Relaxed structures: Pnma IrSi(101) on Fm-3m Cu(110)

2 cells of IrSi(101) on 6 of Cu(110), with [010] along [1-1-1]; the film is strained by +4.8% and −4.8% in the plane and +0.5% along its normal. The learned potential PET-MAD placed the film on the substrate, for up to three pairs of terminations. DFT then relaxed up to 6 Å on each side of the interface, with the rest of the substrate held and the rest of the film rigid, and the same atoms of each slab alone.

The interface (60 Cu, 24 Ir and 24 Si atoms), relaxed in r2SCAN+rVV10:
108
Lattice="5.0479 3.5694 0 -5.0479 7.1388 0 0 0 38.4" pbc="T T F"
Cu -1.258 1.783 7.282
Cu 1.266 1.783 7.282
Cu -3.782 5.352 7.282
Cu -1.258 5.352 7.282
Cu 1.266 5.352 7.282
Cu -1.258 8.921 7.282
Cu -2.52 3.568 8.417
Cu 0.004 3.568 8.417
Cu 2.528 3.568 8.417
Cu -5.044 7.137 8.417
Cu -2.52 7.137 8.417
Cu 0.004 7.137 8.417
Cu -1.257 1.785 9.714
Cu 1.267 1.785 9.714
Cu -3.781 5.354 9.714
Cu -1.257 5.354 9.714
Cu 1.267 5.354 9.714
Cu -1.257 8.924 9.714
Cu 0.001 0 10.949
Cu -2.523 3.569 10.949
Cu 0.001 3.569 10.949
Cu 2.525 3.569 10.949
Cu -2.523 7.139 10.949
Cu 0.001 7.139 10.949
Cu -1.262 1.785 12.188
Cu 1.262 1.785 12.188
Cu -3.786 5.354 12.188
Cu -1.262 5.354 12.188
Cu 1.262 5.354 12.188
Cu -1.262 8.924 12.188
Cu -0.003 3.574 13.446
Cu 2.519 3.58 13.441
Cu -2.526 7.138 13.428
Cu 2.524 7.133 13.447
Cu 0 0 13.453
Cu -0.001 7.142 13.45
Cu 1.257 1.789 14.679
Cu 3.786 5.348 14.706
Cu -3.782 5.353 14.7
Cu -1.263 5.353 14.695
Cu 1.253 5.368 14.712
Cu -1.268 8.939 14.675
Cu -2.523 3.568 15.945
Cu -0.013 3.58 15.941
Cu 2.495 3.587 15.933
Cu -2.514 7.144 15.899
Cu -5.033 7.128 15.965
Cu -0.009 7.152 15.951
Cu 1.23 1.777 17.165
Cu 3.789 5.289 17.215
Cu -1.253 5.389 17.235
Cu 1.255 8.916 17.226
Cu -1.261 8.97 17.162
Cu 1.255 5.396 17.271
Cu -2.586 7.24 18.301
Cu 0.026 3.463 18.398
Cu 2.506 3.531 18.389
Cu -2.393 3.608 18.393
Cu -0.114 7.222 18.452
Cu 0.01 10.637 18.578
Si -1.041 5.055 19.819
Si 1.334 6.434 20.021
Si 1.131 1.618 20.203
Ir -1.264 2.177 20.464
Si 3.609 3.366 20.455
Ir 1.221 4.092 20.62
Ir -2.482 6.78 20.718
Ir 0.033 8.594 20.687
Ir 0.122 0.414 22.292
Ir 2.595 2.159 22.308
Ir -1.113 4.809 22.31
Si -3.473 5.467 22.449
Ir 1.41 6.592 22.357
Si -0.944 7.283 22.45
Si -1.264 2.348 22.899
Si 1.251 4.109 22.996
Si 3.634 3.437 24.035
Si 1.083 1.658 24.065
Si -1.727 5.658 24.497
Si 0.794 7.454 24.527
Ir -0.299 3.613 24.745
Ir 2.26 5.408 24.744
Ir -4.066 6.301 24.69
Ir -1.551 8.073 24.691
Ir 1.061 1.717 26.449
Ir 3.585 3.502 26.449
Ir -2.734 4.408 26.414
Ir -0.21 6.193 26.414
Si -1.274 2.346 26.648
Si 1.25 4.131 26.648
Si -4.113 6.356 27.11
Si -1.589 8.14 27.11
Si -1.745 5.686 28.233
Si 0.779 7.471 28.233
Si 0.484 2.531 28.744
Si 3.008 4.316 28.744
Ir -1.896 3.216 28.793
Ir 0.628 5.001 28.793
Ir -3.12 7.63 28.872
Ir -0.596 9.414 28.872
Ir -0.511 1.257 30.484
Ir 2.013 3.042 30.484
Ir -1.743 5.682 30.611
Ir 0.781 7.467 30.611
Si -4.151 6.409 30.827
Si -1.627 8.194 30.827
Si -1.899 3.198 31.17
Si 0.625 4.982 31.17

The strained slab of Pnma IrSi(101) alone (24 Ir and 24 Si atoms), relaxed in r2SCAN+rVV10:
48
Lattice="5.0479 3.5694 0 -5.0479 7.1388 0 0 0 25.6" pbc="T T F"
Si -1.142 4.857 7.19
Si 1.382 6.641 7.19
Si 1.12 1.659 7.55
Si 3.644 3.443 7.55
Ir -1.272 2.364 7.766
Ir 1.252 4.149 7.766
Ir -2.509 6.791 7.905
Ir 0.015 8.575 7.905
Ir 0.096 0.43 9.5
Ir 2.62 2.215 9.5
Ir -1.121 4.828 9.582
Si -3.496 5.51 9.632
Ir 1.403 6.613 9.582
Si -0.972 7.295 9.632
Si -1.275 2.369 10.149
Si 1.249 4.154 10.149
Si 1.096 1.693 11.269
Si 3.62 3.478 11.269
Si -1.731 5.691 11.74
Si 0.793 7.476 11.74
Ir -4.075 6.328 11.902
Ir -1.551 8.113 11.902
Ir -0.278 3.637 11.972
Ir 2.246 5.421 11.972
Ir -2.736 4.436 13.635
Ir -0.212 6.221 13.635
Ir 1.059 1.745 13.67
Ir 3.583 3.53 13.67
Si -1.276 2.375 13.87
Si 1.248 4.159 13.87
Si -4.115 6.384 14.331
Si -1.591 8.169 14.331
Si -1.747 5.715 15.454
Si 0.777 7.499 15.454
Si 0.482 2.559 15.965
Ir -1.898 3.244 16.014
Si 3.006 4.344 15.965
Ir 0.626 5.029 16.014
Ir -3.122 7.658 16.093
Ir -0.598 9.443 16.093
Ir -0.513 1.286 17.706
Ir 2.01 3.07 17.706
Ir -1.745 5.71 17.832
Ir 0.779 7.495 17.832
Si -4.153 6.437 18.049
Si -1.629 8.222 18.049
Si -1.901 3.226 18.391
Si 0.623 5.01 18.391
